Relaxed crystal structures

ZnS2 (Pa-3), relaxed in r2SCAN:
{"group": "Pa-3", "cell": {"a": 5.949}, "sites": [["Zn", "4a", 0, 0, 0], ["S", "8c", 0.3994, 0.3994, 0.3994]]}

Zn16S15 (I-43m), relaxed in r2SCAN:
{"group": "I-43m", "cell": {"a": 10.63}, "sites": [["Zn", "8c", 0.1041, 0.1041, 0.1041], ["Zn", "24g", 0.3723, 0.3723, 0.1253], ["S", "6b", 0, 0.5, 0.5], ["S", "24g", 0.2441, 0.2441, 1.0014]]}

Zn32S31 (P-43m), relaxed in r2SCAN:
{"group": "P-43m", "cell": {"a": 10.712}, "sites": [["Zn", "4e", 0.1056, 0.1056, 0.1056], ["Zn", "4e", 0.6252, 0.6252, 0.6252], ["Zn", "12i", 0.3723, 0.3723, 0.1239], ["Zn", "12i", 0.8753, 0.8753, 0.6263], ["S", "1b", 0.5, 0.5, 0.5], ["S", "3d", 0.5, 0, 0], ["S", "3c", 0, 0.5, 0.5], ["S", "12i", 0.2439, 0.2439, 0.0011], ["S", "12i", 0.7508, 0.7508, 0.5]]}

Zn24Be3S26 (Cm), relaxed in r2SCAN:
{"group": "Cm", "cell": {"a": 19.537, "b": 11.367, "c": 11.241, "beta": 124.7}, "sites": [["Zn", "2a", 0.0687, 0, 0.987], ["Zn", "2a", 0.4127, 0, 0.8957], ["Zn", "2a", 0.7494, 0, 0.8923], ["Zn", "4b", 0.2425, 0.1643, 0.8962], ["Zn", "4b", 0.582, 0.1704, 0.8964], ["Be", "4b", 0.8966, 0.2031, 0.8773], ["Be", "2a", 0.0873, 0, 0.2256], ["Zn", "2a", 0.4138, 0, 0.2292], ["Zn", "2a", 0.7502, 0, 0.2295], ["Zn", "4b", 0.2488, 0.1693, 0.2283], ["Zn", "4b", 0.5813, 0.1714, 0.2287], ["Zn", "4b", 0.9185, 0.1638, 0.2263], ["Zn", "2a", 0.0754, 0, 0.5576], ["Zn", "2a", 0.4144, 0, 0.5623], ["Zn", "2a", 0.7501, 0, 0.5684], ["Zn", "4b", 0.2456, 0.1655, 0.5604], ["Zn", "4b", 0.5803, 0.1678, 0.5624], ["Zn", "4b", 0.9191, 0.1612, 0.5678], ["S", "2a", 0.3288, 0, -0.0209], ["S", "2a", 0.6646, 0, -0.0218], ["S", "4b", 0.1601, 0.1616, -0.0189], ["S", "4b", 0.4912, 0.1741, 0.9731], ["S", "4b", 0.8343, 0.1691, 0.9711], ["S", "2a", 0.0056, 0, 0.2992], ["S", "2a", 0.3305, 0, 0.3131], ["S", "2a", 0.6649, 0, 0.3128], ["S", "4b", 0.1615, 0.1576, 0.3094], ["S", "4b", 0.4975, 0.1661, 0.3119], ["S", "4b", 0.8345, 0.1655, 0.314], ["S", "2a", 0.0021, 0, 0.6619], ["S", "2a", 0.3301, 0, 0.6458], ["S", "2a", 0.6627, 0, 0.6436], ["S", "4b", 0.1623, 0.1656, 0.645], ["S", "4b", 0.4969, 0.1664, 0.6463], ["S", "4b", 0.8353, 0.1688, 0.6598]]}

Zn25Be2S26 (Imm2), relaxed in r2SCAN:
{"group": "Imm2", "cell": {"a": 11.229, "b": 11.425, "c": 16.079}, "sites": [["Zn", "4c", 0.1119, 0, 0.06], ["Zn", "4c", 0.166, 0, 0.4037], ["Zn", "4c", 0.1618, 0, 0.7406], ["Zn", "2b", 0, 0.5, 0.5666], ["Zn", "2b", 0, 0.5, 0.9025], ["Zn", "2b", 0, 0.5, 0.2413], ["Zn", "8e", 0.1667, 0.3314, 0.0724], ["Zn", "8e", 0.1708, 0.3367, 0.4088], ["Zn", "8e", 0.1689, 0.3345, 0.7346], ["Zn", "4d", 0, 0.1673, 0.5703], ["Be", "4d", 0, 0.2043, 0.8873], ["Zn", "4d", 0, 0.1709, 0.2398], ["S", "2a", 0, 0, 0.3198], ["S", "2a", 0, 0, 0.6528], ["S", "4c", 0.3167, 0, -0.0075], ["S", "4c", 0.3328, 0, 0.3189], ["S", "4c", 0.3327, 0, 0.6559], ["S", "4d", 0, 0.3271, 0.9814], ["S", "4d", 0, 0.3352, 0.3256], ["S", "4d", 0, 0.334, 0.6519], ["S", "8e", 0.3322, 0.3343, -0.0129], ["S", "8e", 0.3444, 0.3311, 0.3253], ["S", "8e", 0.3365, 0.3346, 0.6529]]}

Zn9S8 (Imm2), relaxed in r2SCAN:
{"group": "Imm2", "cell": {"a": 3.783, "b": 11.128, "c": 15.726}, "sites": [["Zn", "2b", 0, 0.5, 0.595], ["Zn", "2b", 0, 0.5, 0.9501], ["Zn", "2b", 0, 0.5, 0.2819], ["Zn", "4d", 0, 0.1307, 0.9614], ["Zn", "4d", 0, 0.1674, 0.6128], ["Zn", "4d", 0, 0.1686, 0.2823], ["S", "2a", 0, 0, 0.3665], ["S", "2a", 0, 0, 0.6979], ["S", "4d", 0, 0.323, 0.0299], ["S", "4d", 0, 0.3381, 0.3722], ["S", "4d", 0, 0.34, 0.6939]]}

Zn21S20 (Cm), relaxed in r2SCAN:
{"group": "Im", "cell": {"a": 3.808, "b": 26.389, "c": 15.929, "beta": 90.79}, "sites": [["Zn", "2a", 0.263, 0, 0.068], ["Zn", "2a", 0.4727, 0, 0.4247], ["Zn", "2a", 0.5004, 0, 0.7624], ["Zn", "4b", 0.4799, 0.1424, 0.092], ["Zn", "4b", 0.4766, 0.1422, 0.4224], ["Zn", "4b", 0.4985, 0.1398, 0.7674], ["Zn", "4b", 0.4864, 0.2879, 0.0942], ["Zn", "4b", 0.4859, 0.2874, 0.4287], ["Zn", "4b", 0.4831, 0.2851, 0.7587], ["Zn", "4b", 0.487, 0.4287, 0.0936], ["Zn", "4b", 0.0265, 0.0583, 0.941], ["Zn", "4b", 0.459, 0.431, 0.7509], ["S", "2a", -0.0325, 0, 0.3408], ["S", "2a", -0.004, 0, 0.6787], ["S", "4b", -0.0214, 0.1389, 0.0093], ["S", "4b", -0.0284, 0.1408, 0.3375], ["S", "4b", -0.007, 0.1412, 0.6821], ["S", "4b", -0.0179, 0.2867, 0.0095], ["S", "4b", -0.0175, 0.2859, 0.3452], ["S", "4b", -0.0203, 0.2855, 0.6752], ["S", "4b", -0.018, 0.4285, 0.0096], ["S", "4b", 0.5187, 0.0678, 0.8545], ["S", "4b", 0.4502, 0.066, 0.1644]]}

Zn20BeS20 (P1), relaxed in r2SCAN:
{"group": "P1", "cell": {"a": 3.776, "b": 15.728, "c": 15.993, "alpha": 58.59, "beta": 90.53, "gamma": 82.99}, "sites": [["Zn", "1a", 0.267, 0.006, 0.063], ["Zn", "1a", 0.9783, 0.1049, 0.8943], ["Zn", "1a", 0.4786, -0.009, 0.4259], ["Zn", "1a", 0.4955, -0.0077, 0.7679], ["Zn", "1a", 0.3441, 0.2766, 0.9498], ["Zn", "1a", 0.6156, 0.7126, 0.2303], ["Zn", "1a", 0.3435, 0.2734, 0.2873], ["Zn", "1a", 0.6179, 0.7087, 0.5632], ["Zn", "1a", 0.3682, 0.2672, 0.6338], ["Zn", "1a", 0.6314, 0.7014, 0.9068], ["Zn", "1a", 0.1979, 0.5634, 0.8057], ["Zn", "1a", 0.7793, 0.4151, 0.3876], ["Zn", "1a", 0.2039, 0.5556, 0.1467], ["Zn", "1a", 0.7753, 0.4175, 0.7144], ["Zn", "1a", 0.1976, 0.5642, 0.4721], ["Zn", "1a", 0.7737, 0.4166, 0.0466], ["Zn", "1a", 0.0568, 0.8492, 0.6656], ["Zn", "1a", 0.9201, 0.1315, 0.5286], ["Zn", "1a", 0.027, 0.8561, 0.3169], ["Zn", "1a", 0.9061, 0.1339, 0.1851], ["Be", "1a", 0.0755, 0.8145, 1.0014], ["S", "1a", 0.9753, -0.0097, 0.3422], ["S", "1a", 0.996, -0.0138, 0.6862], ["S", "1a", 0.8447, 0.2733, 0.8683], ["S", "1a", 0.1186, 0.7082, 0.1454], ["S", "1a", 0.8402, 0.2737, 0.2028], ["S", "1a", 0.1128, 0.7113, 0.4762], ["S", "1a", 0.8613, 0.2711, 0.5446], ["S", "1a", 0.1268, 0.7047, 0.8224], ["S", "1a", 0.6944, 0.5647, 0.7206], ["S", "1a", 0.2764, 0.4145, 0.3026], ["S", "1a", 0.7003, 0.5577, 0.062], ["S", "1a", 0.2718, 0.42, 0.6282], ["S", "1a", 0.6943, 0.5661, 0.3854], ["S", "1a", 0.2696, 0.4198, 0.9616], ["S", "1a", 0.5544, 0.8471, 0.5826], ["S", "1a", 0.4175, 0.13, 0.4442], ["S", "1a", 0.4635, 0.124, 0.792], ["S", "1a", 0.5604, 0.8422, 0.9299], ["S", "1a", 0.4032, 0.1305, 0.1033], ["S", "1a", 0.5168, 0.8624, 0.2258]]}

Zn20BeS20 (P1), relaxed in r2SCANh:
{"group": "P1", "cell": {"a": 3.778, "b": 15.734, "c": 15.999, "alpha": 58.59, "beta": 90.53, "gamma": 82.99}, "sites": [["Zn", "1a", 0.267, 0.006, 0.063], ["Zn", "1a", 0.9775, 0.1053, 0.8936], ["Zn", "1a", 0.4777, -0.0088, 0.4256], ["Zn", "1a", 0.4946, -0.0076, 0.7676], ["Zn", "1a", 0.3432, 0.2768, 0.9495], ["Zn", "1a", 0.6147, 0.7129, 0.2298], ["Zn", "1a", 0.3425, 0.2736, 0.287], ["Zn", "1a", 0.617, 0.7089, 0.5629], ["Zn", "1a", 0.3673, 0.2675, 0.6333], ["Zn", "1a", 0.6305, 0.7015, 0.9064], ["Zn", "1a", 0.1971, 0.5635, 0.8054], ["Zn", "1a", 0.7783, 0.4153, 0.3872], ["Zn", "1a", 0.2029, 0.5558, 0.1463], ["Zn", "1a", 0.7744, 0.4178, 0.714], ["Zn", "1a", 0.1967, 0.5645, 0.4717], ["Zn", "1a", 0.7728, 0.4168, 0.0462], ["Zn", "1a", 0.056, 0.8493, 0.6652], ["Zn", "1a", 0.9192, 0.1317, 0.5283], ["Zn", "1a", 0.0261, 0.8563, 0.3167], ["Zn", "1a", 0.9049, 0.1341, 0.1848], ["Be", "1a", 0.0743, 0.8146, 1.0009], ["S", "1a", 0.9744, -0.0095, 0.3419], ["S", "1a", 0.9951, -0.0137, 0.6859], ["S", "1a", 0.8437, 0.2736, 0.8679], ["S", "1a", 0.1176, 0.7085, 0.1448], ["S", "1a", 0.8392, 0.2739, 0.2025], ["S", "1a", 0.112, 0.7114, 0.4759], ["S", "1a", 0.8604, 0.2714, 0.5442], ["S", "1a", 0.126, 0.7048, 0.822], ["S", "1a", 0.6936, 0.5649, 0.7202], ["S", "1a", 0.2754, 0.4147, 0.3022], ["S", "1a", 0.6993, 0.5579, 0.0616], ["S", "1a", 0.2709, 0.4203, 0.6278], ["S", "1a", 0.6934, 0.5664, 0.385], ["S", "1a", 0.2687, 0.42, 0.9613], ["S", "1a", 0.5535, 0.8473, 0.5822], ["S", "1a", 0.4166, 0.1301, 0.4439], ["S", "1a", 0.4626, 0.1243, 0.7913], ["S", "1a", 0.5594, 0.8423, 0.9296], ["S", "1a", 0.4021, 0.1307, 0.1031], ["S", "1a", 0.516, 0.8624, 0.2257]]}

Zn23Be2S24 (P1), relaxed in r2SCAN:
{"group": "P1", "cell": {"a": 3.766, "b": 16.527, "c": 16.336, "alpha": 70.15, "beta": 83.86, "gamma": 83.67}, "sites": [["Zn", "1a", 0.245, 0.0425, 0.027], ["Zn", "1a", 0.067, 0.0443, 0.8854], ["Zn", "1a", 0.8209, 0.0441, 0.2421], ["Zn", "1a", 0.236, 0.0438, 0.453], ["Zn", "1a", 0.6515, 0.0448, 0.6637], ["Zn", "1a", 0.8331, 0.2436, 0.0456], ["Zn", "1a", 0.2294, 0.2418, 0.252], ["Zn", "1a", 0.6329, 0.2422, 0.458], ["Zn", "1a", 0.0344, 0.2426, 0.6642], ["Zn", "1a", 0.2345, 0.4447, 0.0527], ["Zn", "1a", 0.6341, 0.4414, 0.2547], ["Zn", "1a", 0.036, 0.4435, 0.4549], ["Zn", "1a", 0.439, 0.4431, 0.6558], ["Zn", "1a", 0.8417, 0.4408, 0.8523], ["Zn", "1a", 0.6398, 0.6452, 0.0533], ["Zn", "1a", 0.0365, 0.6426, 0.2536], ["Zn", "1a", 0.4382, 0.6462, 0.4522], ["Zn", "1a", 0.8422, 0.6464, 0.652], ["Zn", "1a", 0.2448, 0.6464, 0.8509], ["Zn", "1a", 0.4327, 0.8501, 0.2436], ["Zn", "1a", 0.8402, 0.8467, 0.4492], ["Zn", "1a", 0.2451, 0.8473, 0.6537], ["Zn", "1a", 0.6478, 0.8534, 0.8536], ["Be", "1a", 0.0517, 0.817, 0.0643], ["Be", "1a", 0.4292, 0.2459, 0.8555], ["S", "1a", 0.367, -0.0023, 0.1825], ["S", "1a", 0.7843, -0.0041, 0.3963], ["S", "1a", 0.1994, -0.0036, 0.6062], ["S", "1a", 0.6205, 0.0004, 0.8162], ["S", "1a", 0.381, 0.1948, 0.9926], ["S", "1a", 0.7777, 0.1936, 0.1983], ["S", "1a", 0.1818, 0.1937, 0.404], ["S", "1a", 0.5842, 0.1944, 0.6095], ["S", "1a", 0.9766, 0.2012, 0.8147], ["S", "1a", 0.782, 0.3946, 0.0031], ["S", "1a", 0.1818, 0.3925, 0.2036], ["S", "1a", 0.584, 0.3928, 0.405], ["S", "1a", -0.0131, 0.3937, 0.605], ["S", "1a", 0.3902, 0.3849, 0.807], ["S", "1a", 0.187, 0.5966, 0.0027], ["S", "1a", 0.5846, 0.5924, 0.2037], ["S", "1a", -0.0135, 0.5944, 0.4031], ["S", "1a", 0.3903, 0.5942, 0.6033], ["S", "1a", 0.793, 0.5928, 0.8031], ["S", "1a", 0.5857, 0.8002, 0.0109], ["S", "1a", -0.0139, 0.7949, 0.1937], ["S", "1a", 0.3898, 0.7965, 0.3958], ["S", "1a", 0.7943, 0.7963, 0.6014], ["S", "1a", 0.1973, 0.797, 0.8067]]}

Zn22Be3S24 (P1), relaxed in r2SCAN:
{"group": "P1", "cell": {"a": 3.752, "b": 16.44, "c": 16.278, "alpha": 70.15, "beta": 83.89, "gamma": 83.66}, "sites": [["Zn", "1a", 0.245, 0.0425, 0.027], ["Zn", "1a", 0.0752, 0.0471, 0.8809], ["Zn", "1a", 0.8203, 0.0458, 0.2473], ["Zn", "1a", 0.236, 0.0458, 0.4626], ["Be", "1a", 0.6542, 0.0493, 0.6658], ["Zn", "1a", 0.8358, 0.2444, 0.0491], ["Zn", "1a", 0.2316, 0.2441, 0.2556], ["Zn", "1a", 0.6373, 0.2424, 0.4633], ["Zn", "1a", 0.0438, 0.2397, 0.6671], ["Zn", "1a", 0.2377, 0.4474, 0.056], ["Zn", "1a", 0.637, 0.444, 0.2585], ["Zn", "1a", 0.0399, 0.4455, 0.4584], ["Zn", "1a", 0.4444, 0.4438, 0.6588], ["Zn", "1a", 0.8454, 0.443, 0.8556], ["Zn", "1a", 0.6436, 0.6503, 0.0556], ["Zn", "1a", 0.04, 0.646, 0.2563], ["Zn", "1a", 0.4418, 0.6487, 0.4558], ["Zn", "1a", 0.8451, 0.6505, 0.6551], ["Zn", "1a", 0.2481, 0.6489, 0.8543], ["Zn", "1a", 0.4364, 0.8529, 0.247], ["Zn", "1a", 0.8431, 0.8497, 0.4533], ["Zn", "1a", 0.2451, 0.8552, 0.6573], ["Zn", "1a", 0.6505, 0.8583, 0.854], ["Be", "1a", 0.0569, 0.8245, 0.0649], ["Be", "1a", 0.4324, 0.2477, 0.8585], ["S", "1a", 0.3659, 0.0007, 0.1856], ["S", "1a", 0.7845, -0.0008, 0.403], ["S", "1a", 0.1935, 0.0058, 0.6175], ["S", "1a", 0.6246, 0.0068, 0.8067], ["S", "1a", 0.3838, 0.195, 0.9957], ["S", "1a", 0.7797, 0.1958, 0.2018], ["S", "1a", 0.1855, 0.196, 0.4077], ["S", "1a", 0.5949, 0.1862, 0.6158], ["S", "1a", 0.9798, 0.2033, 0.8174], ["S", "1a", 0.7854, 0.3962, 0.0065], ["S", "1a", 0.1846, 0.3951, 0.207], ["S", "1a", 0.5879, 0.3936, 0.4094], ["S", "1a", -0.007, 0.3921, 0.6088], ["S", "1a", 0.3938, 0.3867, 0.8102], ["S", "1a", 0.1909, 0.5998, 0.006], ["S", "1a", 0.588, 0.5956, 0.2065], ["S", "1a", -0.0099, 0.5966, 0.4064], ["S", "1a", 0.3939, 0.5962, 0.607], ["S", "1a", 0.7964, 0.5951, 0.8064], ["S", "1a", 0.5911, 0.8064, 0.0116], ["S", "1a", -0.01, 0.7986, 0.1957], ["S", "1a", 0.3929, 0.7993, 0.3994], ["S", "1a", 0.7951, 0.8017, 0.6056], ["S", "1a", 0.1997, 0.7996, 0.8101]]}

Zn23Be2S24 (Cm), relaxed in r2SCAN:
{"group": "Im", "cell": {"a": 3.774, "b": 18.695, "c": 26.509, "beta": 90.56}, "sites": [["Zn", "2a", 0.28, 0, 0.035], ["Zn", "4b", 0.0317, 0.0821, 0.9604], ["Zn", "2a", 0.4777, 0, 0.2484], ["Zn", "2a", 0.4884, 0, 0.4508], ["Zn", "2a", 0.4967, 0, 0.6485], ["Zn", "2a", 0.5121, 0, 0.8514], ["Be", "4b", 0.4776, 0.1945, 0.0495], ["Zn", "4b", 0.487, 0.2005, 0.2496], ["Zn", "4b", 0.4893, 0.2084, 0.4534], ["Zn", "4b", 0.492, 0.2046, 0.6457], ["Zn", "4b", 0.5045, 0.195, 0.8534], ["Zn", "4b", 0.4917, 0.3964, 0.0495], ["Zn", "4b", 0.5012, 0.3993, 0.2482], ["Zn", "4b", 0.4713, 0.4013, 0.6437], ["Zn", "4b", 0.485, 0.3978, 0.8514], ["S", "2a", 0.9743, 0, 0.1967], ["S", "2a", -0.0146, 0, 0.4006], ["S", "2a", -0.0064, 0, 0.5983], ["S", "2a", 0.0088, 0, 0.7997], ["S", "4b", -0.0155, 0.192, 0.0068], ["S", "4b", 0.9829, 0.1969, 0.1981], ["S", "4b", -0.0131, 0.2035, 0.4026], ["S", "4b", -0.0112, 0.211, 0.5947], ["S", "4b", -0.0001, 0.1984, 0.8016], ["S", "4b", -0.0111, 0.3974, -0.0002], ["S", "4b", -0.0022, 0.397, 0.197], ["S", "4b", 0.5261, 0.0953, 0.9073], ["S", "4b", 0.4652, 0.0974, 0.0904], ["S", "4b", -0.0181, 0.3998, 0.8004]]}

Zn23Be2S24 (P1), relaxed in r2SCAN:
{"group": "P1", "cell": {"a": 3.776, "b": 16.289, "c": 16.312, "alpha": 70.11, "beta": 83.84, "gamma": 83.91}, "sites": [["Zn", "1a", 0.245, 0.035, 0.035], ["Zn", "1a", 0.0793, 0.0371, 0.8789], ["Zn", "1a", 0.0841, 0.8782, 0.0355], ["Zn", "1a", 0.2312, 0.2478, 0.2515], ["Zn", "1a", 0.0434, 0.4483, 0.4538], ["Zn", "1a", 0.8535, 0.6468, 0.654], ["Zn", "1a", 0.4443, 0.8504, 0.2477], ["Zn", "1a", 0.2419, 0.4491, 0.0515], ["Zn", "1a", 0.2418, 0.0469, 0.4526], ["Zn", "1a", 0.0418, 0.2426, 0.6643], ["Zn", "1a", 0.0463, 0.6547, 0.248], ["Zn", "1a", 0.8496, 0.8477, 0.4535], ["Zn", "1a", 0.8503, 0.442, 0.8529], ["Zn", "1a", 0.657, 0.0447, 0.6619], ["Zn", "1a", 0.6573, 0.6587, 0.0489], ["Zn", "1a", 0.448, 0.443, 0.657], ["Zn", "1a", 0.4488, 0.6478, 0.4529], ["Zn", "1a", 0.2564, 0.6531, 0.8522], ["Zn", "1a", 0.2559, 0.8473, 0.6599], ["Zn", "1a", 0.8264, 0.0473, 0.2444], ["Zn", "1a", 0.8295, 0.2416, 0.0471], ["Zn", "1a", 0.6382, 0.2465, 0.4572], ["Zn", "1a", 0.6393, 0.4506, 0.2521], ["Be", "1a", 0.6691, 0.8527, 0.856], ["Be", "1a", 0.4315, 0.2419, 0.857], ["S", "1a", 0.7784, 0.1982, 0.1987], ["S", "1a", 0.5901, 0.3981, 0.4036], ["S", "1a", 0.4005, 0.5952, 0.6046], ["S", "1a", 0.2096, 0.8068, 0.8121], ["S", "1a", 0.9834, 0.1944, 0.8171], ["S", "1a", 0.994, 0.8067, 0.1903], ["S", "1a", 0.7887, 0.3942, 0.0036], ["S", "1a", 0.7887, -0.0011, 0.3975], ["S", "1a", 0.5932, 0.6025, 0.2001], ["S", "1a", 0.5897, 0.1957, 0.6097], ["S", "1a", 0.3983, 0.3823, 0.8089], ["S", "1a", 0.3973, 0.7995, 0.3999], ["S", "1a", 0.2034, -0.0015, 0.6053], ["S", "1a", 0.2037, 0.6018, 0.0032], ["S", "1a", 0.9946, 0.3948, 0.6054], ["S", "1a", 0.9956, 0.6001, 0.4002], ["S", "1a", 0.8045, 0.5959, 0.8051], ["S", "1a", 0.8036, 0.7982, 0.6059], ["S", "1a", 0.6282, 0.991, 0.8157], ["S", "1a", 0.6309, 0.8129, 0.9928], ["S", "1a", 0.3764, 0.1875, 0.9941], ["S", "1a", 0.3703, 1.0015, 0.1855], ["S", "1a", 0.1856, 0.1981, 0.4036], ["S", "1a", 0.1861, 0.3992, 0.2026]]}
